Relaxed point defects in Ba4CuPt3AlSi3 (R3)

Each is one defect in a periodic cell, named by the atoms that it adds and removes. Nearby atoms may have rearranged, and its site needn't be the most stable one. Unless it was free, the lattice is the bulk crystal's, which may come from another functional.

One Ba vacancy (Al4Ba15Cu4Pt12Si12), relaxed in r2SCAN:
47
Lattice="0 -10.9009 -3.922 9.4405 5.4504 -3.922 9.4405 -5.4504 3.922" pbc="T T T"
Pt 8.509 -8.625 -5.532
Pt 12.656 -4.67 -5.532
Pt 7.157 -3.056 -5.532
Ba 11.681 -8.238 -4.573
Ba 5.906 -5.997 -4.573
Ba 10.735 -2.116 -4.573
Ba 2.262 -8.385 -4.426
Si 8.546 -7.656 -3.362
Si 11.797 -5.122 -3.362
Si 7.978 -3.573 -3.362
Cu 9.44 -5.45 -3.274
Ba 9.46 -10.909 -2.291
Ba 4.703 -2.738 -2.291
Ba 14.158 -2.704 -2.291
Al 4.739 -8.165 -1.801
Al 14.142 -8.165 -1.801
Al 9.44 -0.022 -1.801
Pt 8.493 -14.028 -1.624
Pt 12.633 -10.134 -1.585
Pt 7.195 -8.521 -1.617
Pt 3.788 -5.874 -1.585
Pt 13.222 -5.86 -1.617
Pt 7.904 -1.97 -1.617
Pt 17.343 -1.982 -1.624
Pt 2.485 -0.341 -1.624
Pt 11.9 -0.343 -1.585
Ba 5.767 -11.457 -0.603
Ba 10.768 -7.449 -0.59
Ba 7.046 -5.601 -0.59
Ba 16.479 -5.629 -0.603
Ba 10.507 -3.301 -0.59
Ba 6.075 0.734 -0.603
Ba 1.048 -3.217 -0.504
Ba 15.571 0.701 -0.504
Si 8.487 -13.102 0.555
Si 11.8 -10.597 0.592
Si 8.007 -9.035 0.551
Si 3.803 -4.921 0.592
Si 13.262 -4.9 0.551
Si 16.544 -2.451 0.555
Si 7.053 -2.417 0.551
Si 3.291 -0.799 0.555
Si 12.718 -0.833 0.592
Cu 9.442 -10.922 0.806
Cu 4.701 -2.716 0.806
Cu 14.178 -2.713 0.806
Al 9.44 -5.45 2.256

One Pt vacancy (Al4Ba16Cu4Pt11Si12), relaxed in r2SCAN:
47
Lattice="0 -10.9009 -3.922 9.4405 5.4504 -3.922 9.4405 -5.4504 3.922" pbc="T T T"
Ba 9.474 -5.427 -6.24
Pt 8.523 -8.588 -5.499
Pt 12.66 -4.697 -5.542
Pt 7.186 -3.066 -5.536
Ba 11.779 -8.317 -4.508
Ba 5.821 -5.997 -4.547
Ba 10.753 -1.989 -4.496
Si 8.622 -7.586 -3.364
Si 11.809 -5.131 -3.368
Si 8.003 -3.554 -3.352
Si 7.11 3.03 -3.331
Cu 9.474 -5.408 -3.136
Ba 9.419 -10.804 -2.262
Ba 4.73 -2.731 -2.285
Ba 14.148 -2.724 -2.266
Al 4.598 -8.157 -1.857
Al 14.16 -8.178 -1.798
Al 9.426 0.003 -1.781
Pt 8.518 -14.037 -1.611
Pt 12.623 -10.135 -1.594
Pt 3.826 -5.863 -1.603
Pt 13.224 -5.874 -1.614
Pt 7.899 -1.961 -1.6
Pt 17.358 -1.96 -1.586
Pt 2.454 -0.348 -1.61
Pt 11.89 -0.343 -1.606
Ba 7.085 -5.826 -0.693
Ba 11.741 -13.762 -0.62
Ba 10.786 -7.479 -0.558
Ba 16.467 -5.606 -0.55
Ba 10.508 -3.288 -0.578
Ba 6.029 0.723 -0.619
Ba 15.496 0.711 -0.606
Ba 5.818 -11.441 -0.528
Ba 1.091 -3.305 -0.54
Si 8.55 -13.097 0.571
Si 11.806 -10.603 0.592
Si 3.834 -4.928 0.587
Si 13.252 -4.919 0.568
Si 7.077 -2.449 0.569
Si 3.286 -0.852 0.557
Si 12.709 -0.832 0.579
Si 7.988 -9.079 0.681
Cu 9.459 -10.91 0.835
Cu 4.73 -2.73 0.809
Cu 14.172 -2.717 0.808
Al 9.432 -5.449 2.116

One Cu vacancy (Al4Ba16Cu3Pt12Si12), relaxed in r2SCAN:
47
Lattice="0 -10.9009 -3.922 9.4405 5.4504 -3.922 9.4405 -5.4504 3.922" pbc="T T T"
Ba 9.44 -5.45 -5.904
Ba 11.775 -8.345 -4.519
Ba 5.766 -6.025 -4.519
Ba 10.78 -1.981 -4.519
Si 8.491 -7.812 -3.368
Si 11.96 -5.092 -3.368
Si 7.87 -3.447 -3.368
Ba 9.46 -10.948 -2.296
Ba 4.67 -2.718 -2.296
Ba 14.192 -2.685 -2.296
Al 4.741 -8.172 -1.802
Al 14.147 -8.159 -1.802
Al 9.433 -0.02 -1.802
Pt 8.522 -14.054 -1.602
Pt 3.23 -10.121 -1.64
Pt 12.622 -10.12 -1.615
Pt 7.181 -8.565 -1.588
Pt 16.59 -8.494 -1.64
Pt 3.806 -5.871 -1.615
Pt 13.268 -5.849 -1.588
Pt 7.872 -1.936 -1.588
Pt 17.351 -1.944 -1.602
Pt 2.449 -0.353 -1.602
Pt 11.894 -0.361 -1.615
Pt 8.501 2.263 -1.64
Ba 11.753 -13.784 -0.583
Ba 5.842 -11.462 -0.595
Ba 10.758 -7.451 -0.64
Ba 7.049 -5.592 -0.64
Ba 16.446 -5.561 -0.595
Ba 1.067 -3.286 -0.583
Ba 10.514 -3.309 -0.64
Ba 6.033 0.672 -0.595
Ba 15.501 0.719 -0.583
Si 8.553 -13.105 0.573
Si 11.803 -10.587 0.567
Si 8.002 -9.012 0.589
Si 3.811 -4.928 0.567
Si 13.244 -4.916 0.589
Si 7.076 -2.424 0.589
Si 16.514 -2.392 0.573
Si 3.255 -0.854 0.573
Si 12.708 -0.836 0.567
Cu 9.448 -10.899 0.807
Cu 4.718 -2.732 0.807
Cu 14.155 -2.72 0.807
Al 9.44 -5.45 2.172

One Al vacancy (Al3Ba16Cu4Pt12Si12), relaxed in r2SCAN:
47
Lattice="0 -10.9009 -3.922 9.4405 5.4504 -3.922 9.4405 -5.4504 3.922" pbc="T T T"
Ba 9.44 -5.45 -6.422
Pt 8.532 -8.587 -5.503
Pt 12.612 -4.669 -5.503
Pt 7.178 -3.095 -5.503
Ba 11.748 -8.322 -4.492
Ba 5.8 -6.013 -4.492
Ba 10.773 -2.016 -4.492
Si 8.54 -7.617 -3.343
Si 11.767 -5.147 -3.343
Si 8.015 -3.587 -3.343
Si 3.285 -11.796 -3.245
Si 18.014 -7.609 -3.245
Si 7.023 3.053 -3.245
Cu 9.44 -5.45 -3.133
Ba 9.445 -10.853 -2.313
Ba 4.759 -2.753 -2.313
Ba 14.117 -2.745 -2.313
Al 4.703 -8.171 -1.82
Al 14.165 -8.193 -1.82
Al 9.453 0.013 -1.82
Pt 8.428 -13.751 -1.559
Pt 12.624 -10.136 -1.619
Pt 7.162 -8.512 -1.639
Pt 3.791 -5.865 -1.619
Pt 13.231 -5.893 -1.639
Pt 17.135 -2.177 -1.559
Pt 7.928 -1.947 -1.639
Pt 2.758 -0.424 -1.559
Pt 11.906 -0.35 -1.619
Ba 11.71 -13.805 -0.622
Ba 5.791 -11.485 -0.584
Ba 16.491 -5.594 -0.584
Ba 1.071 -3.238 -0.622
Ba 6.039 0.727 -0.584
Ba 15.541 0.692 -0.622
Ba 10.799 -7.431 -0.51
Ba 7.046 -5.636 -0.51
Ba 10.477 -3.284 -0.51
Si 8.012 -9.031 0.506
Si 13.256 -4.897 0.506
Si 7.053 -2.423 0.506
Si 11.794 -10.589 0.562
Si 3.813 -4.919 0.562
Si 12.714 -0.843 0.562
Cu 9.457 -10.878 0.823
Cu 4.732 -2.751 0.823
Cu 14.133 -2.722 0.823

One Si vacancy (Al4Ba16Cu4Pt12Si11), relaxed in r2SCAN:
47
Lattice="0 -10.9009 -3.922 9.4405 5.4504 -3.922 9.4405 -5.4504 3.922" pbc="T T T"
Ba 9.449 -5.463 -6.217
Pt 8.524 -8.59 -5.528
Pt 12.628 -4.684 -5.533
Pt 7.186 -3.089 -5.501
Ba 11.766 -8.3 -4.494
Ba 5.765 -5.982 -4.493
Ba 10.801 -1.983 -4.516
Si 8.539 -7.639 -3.355
Si 11.784 -5.126 -3.354
Si 17.979 -7.739 -3.344
Si 8.002 -3.559 -3.329
Cu 9.442 -5.445 -3.11
Ba 9.474 -10.893 -2.279
Ba 4.721 -2.802 -2.279
Ba 14.159 -2.732 -2.313
Pt 12.721 -10.065 -1.856
Al 4.766 -8.234 -1.851
Al 14.198 -8.106 -1.767
Al 9.451 0.007 -1.803
Pt 8.516 -14.06 -1.633
Pt 7.207 -8.531 -1.623
Pt 13.228 -5.839 -1.608
Pt 7.904 -1.936 -1.604
Pt 17.34 -1.913 -1.566
Pt 2.463 -0.359 -1.596
Pt 11.891 -0.361 -1.627
Pt 3.99 -5.939 -1.475
Ba 11.766 -13.689 -0.553
Ba 5.797 -11.472 -0.605
Ba 10.811 -7.483 -0.631
Ba 7.046 -5.592 -0.563
Ba 1.044 -3.318 -0.605
Ba 10.501 -3.327 -0.593
Ba 6.051 0.709 -0.601
Ba 15.478 0.709 -0.567
Ba 16.443 -5.586 -0.533
Si 12.674 -0.946 0.525
Si 7.986 -8.93 0.585
Si 3.791 -4.853 0.613
Si 13.243 -4.935 0.587
Si 7.081 -2.393 0.572
Si 16.508 -2.408 0.599
Si 3.275 -0.842 0.574
Cu 14.164 -2.759 0.799
Cu 4.732 -2.698 0.821
Cu 9.037 -10.957 0.857
Al 9.461 -5.445 2.126
